Relaxed surfaces of TiMg4N4 (Cmcm)

Miller indices refer to the conventional cell with roughly a = 8.4 Å, b = 7.9 Å, c = 6.6 Å. A slab's termination, or an adsorbate's site, needn't be the most stable one. Unless it was free, the lattice is the bulk crystal's, which may come from another functional.

A (100) slab (24 Mg, 24 N and 6 Ti atoms), relaxed in r2SCAN:
54
Lattice="6.5733 0 0 0 7.8865 0 0 0 27.3599" pbc="T T F"
N 3.398 1.809 7.507
N 6.462 1.809 7.507
Ti 4.93 2.768 7.539
Mg 1.643 2.812 7.686
Mg 0.041 0.328 8.778
Mg 3.245 0.328 8.778
N 1.643 4.397 8.952
N 4.93 3.636 9.252
Mg 4.93 5.599 9.435
N 4.93 7.611 9.823
N 1.643 0.138 9.961
Mg 0.175 3.728 10.129
Mg 3.112 3.728 10.129
Mg 1.643 6.031 10.094
Mg 4.93 1.78 10.431
N 3.37 5.552 11.438
N 6.49 5.552 11.438
Ti 1.643 1.185 11.56
N 0 2.259 11.658
N 3.287 2.259 11.658
Ti 4.93 6.672 11.696
Mg 1.643 6.162 12.663
Mg 3.351 3.995 12.837
Mg 6.509 3.995 12.837
Mg 4.93 1.738 13.031
N 1.643 0.248 13.268
N 4.93 7.507 13.422
N 1.643 4.323 13.937
N 4.93 3.695 14.092
Mg 1.643 2.205 14.329
Mg 0.065 7.835 14.523
Mg 3.222 7.835 14.523
Mg 4.93 5.668 14.697
N 0 1.684 15.701
N 3.286 1.684 15.701
Ti 1.643 5.157 15.664
Ti 4.93 2.758 15.8
N 0.083 6.278 15.922
N 3.204 6.278 15.922
Mg 1.643 2.164 16.929
Mg 3.461 0.215 17.231
Mg 6.399 0.215 17.231
Mg 4.93 5.798 17.266
N 4.93 3.805 17.399
N 1.643 4.219 17.537
Mg 1.643 6.231 17.925
N 1.643 0.307 18.108
N 4.93 7.433 18.408
Mg 3.328 3.615 18.582
Mg 6.532 3.615 18.582
Mg 4.93 1.131 19.674
Ti 1.643 1.175 19.821
N 0.111 2.134 19.853
N 3.175 2.134 19.853

A (100) slab (24 Mg, 24 N and 6 Ti atoms), relaxed in r2SCAN:
54
Lattice="6.5733 0 0 0 7.8865 0 0 0 28.8906" pbc="T T F"
Mg 0 0 7.689
Mg 3.287 0 7.689
N 4.93 0.076 8.575
N 1.643 7.81 8.575
Mg 4.93 2 9.202
Mg 1.643 5.886 9.202
Ti 1.643 1.189 10.273
N 0.018 2.19 10.335
N 3.269 2.19 10.335
N 3.305 5.697 10.335
N 6.555 5.697 10.335
Ti 4.93 6.698 10.273
Mg 0 3.943 11.387
Mg 3.287 3.943 11.387
Mg 4.93 1.736 11.682
Mg 1.643 6.15 11.682
N 1.643 0.324 11.992
N 4.93 7.562 11.992
N 4.93 3.629 12.706
N 1.643 4.258 12.706
Mg 0 0 13.134
Mg 3.287 0 13.134
Mg 1.643 2.225 13.136
Mg 4.93 5.662 13.136
N 3.299 1.637 14.445
N 6.561 1.637 14.445
Ti 4.93 2.72 14.445
Ti 1.643 5.166 14.445
N 0.012 6.25 14.445
N 3.274 6.25 14.445
Mg 0 0 15.757
Mg 3.287 0 15.757
Mg 1.643 2.225 15.755
Mg 4.93 5.662 15.755
N 4.93 3.629 16.185
N 1.643 4.258 16.185
N 1.643 0.324 16.898
N 4.93 7.562 16.898
Mg 4.93 1.736 17.208
Mg 1.643 6.15 17.208
Mg 0 3.943 17.504
Mg 3.287 3.943 17.504
Ti 1.643 1.189 18.618
N 0.018 2.19 18.556
N 3.269 2.19 18.556
N 3.305 5.697 18.556
N 6.555 5.697 18.556
Ti 4.93 6.698 18.618
Mg 4.93 2 19.689
Mg 1.643 5.886 19.689
N 4.93 0.076 20.316
N 1.643 7.81 20.316
Mg 0 0 21.201
Mg 3.287 0 21.201

A (100) slab (40 Mg, 40 N and 10 Ti atoms), relaxed in r2SCAN with the first 36 atoms held:
90
Lattice="6.5733 0 0 0 7.8865 0 0 0 35.7998" pbc="T T F"
N 4.93 3.625 14.09
N 1.643 4.261 14.09
Mg 0 0 14.445
Mg 3.287 0 14.445
Mg 1.643 2.196 14.505
Mg 4.93 5.691 14.505
N 0.007 1.617 15.79
N 3.279 1.617 15.79
Ti 4.93 2.672 15.79
Ti 1.643 5.215 15.79
N 3.294 6.269 15.79
N 6.566 6.269 15.79
Mg 0 0 17.135
Mg 3.287 0 17.135
Mg 1.643 2.196 17.074
Mg 4.93 5.691 17.074
N 4.93 3.625 17.49
N 1.643 4.261 17.49
N 1.643 0.318 18.31
N 4.93 7.568 18.31
Mg 4.93 1.748 18.725
Mg 0 3.943 18.665
Mg 3.287 3.943 18.665
Mg 1.643 6.139 18.725
Ti 1.643 1.271 20.01
N 3.294 2.326 20.01
N 6.566 2.326 20.01
N 0.007 5.561 20.01
N 3.279 5.561 20.01
Ti 4.93 6.615 20.01
Mg 4.93 1.748 21.294
Mg 1.643 6.139 21.294
Mg 0 3.943 21.354
Mg 3.287 3.943 21.354
N 1.643 0.318 21.71
N 4.93 7.568 21.71
N 3.395 1.869 7.539
N 6.465 1.869 7.539
Ti 4.93 2.823 7.505
Mg 1.643 2.896 7.767
Mg 0.073 0.36 8.774
Mg 3.213 0.36 8.774
N 1.643 4.513 9
Mg 4.93 5.7 9.113
N 4.93 3.755 9.184
N 4.93 7.601 9.745
N 1.643 0.186 9.974
Mg 0.137 3.865 10.174
Mg 3.149 3.865 10.174
Mg 1.643 6.106 10.223
Mg 4.93 1.842 10.314
Ti 1.643 1.247 11.558
N 3.3 2.305 11.575
N 6.56 2.305 11.575
N 3.332 5.569 11.565
N 6.528 5.569 11.565
Ti 4.93 6.651 11.627
Mg 1.643 6.163 12.811
Mg 4.93 1.768 12.88
Mg 3.295 3.948 12.899
Mg 6.565 3.948 12.899
N 1.643 0.319 13.279
N 4.93 7.588 13.291
N 4.93 3.624 22.521
N 1.643 4.242 22.508
Mg 1.643 2.176 22.92
Mg 0.008 7.882 22.901
Mg 3.278 7.882 22.901
Mg 4.93 5.667 22.989
N 0.014 1.638 24.225
N 3.273 1.638 24.225
Ti 4.93 2.697 24.242
Ti 1.643 5.179 24.172
N 0.045 6.261 24.235
N 3.242 6.261 24.235
Mg 1.643 2.101 25.486
Mg 3.424 0.078 25.625
Mg 6.436 0.078 25.625
Mg 4.93 5.723 25.577
N 4.93 3.757 25.826
N 1.643 4.229 26.055
N 1.643 0.188 26.615
Mg 1.643 6.129 26.687
N 4.93 7.317 26.8
Mg 3.36 3.583 27.025
Mg 6.5 3.583 27.025
Mg 4.93 1.048 28.032
Ti 1.643 1.12 28.295
N 0.108 2.074 28.261
N 3.178 2.074 28.261
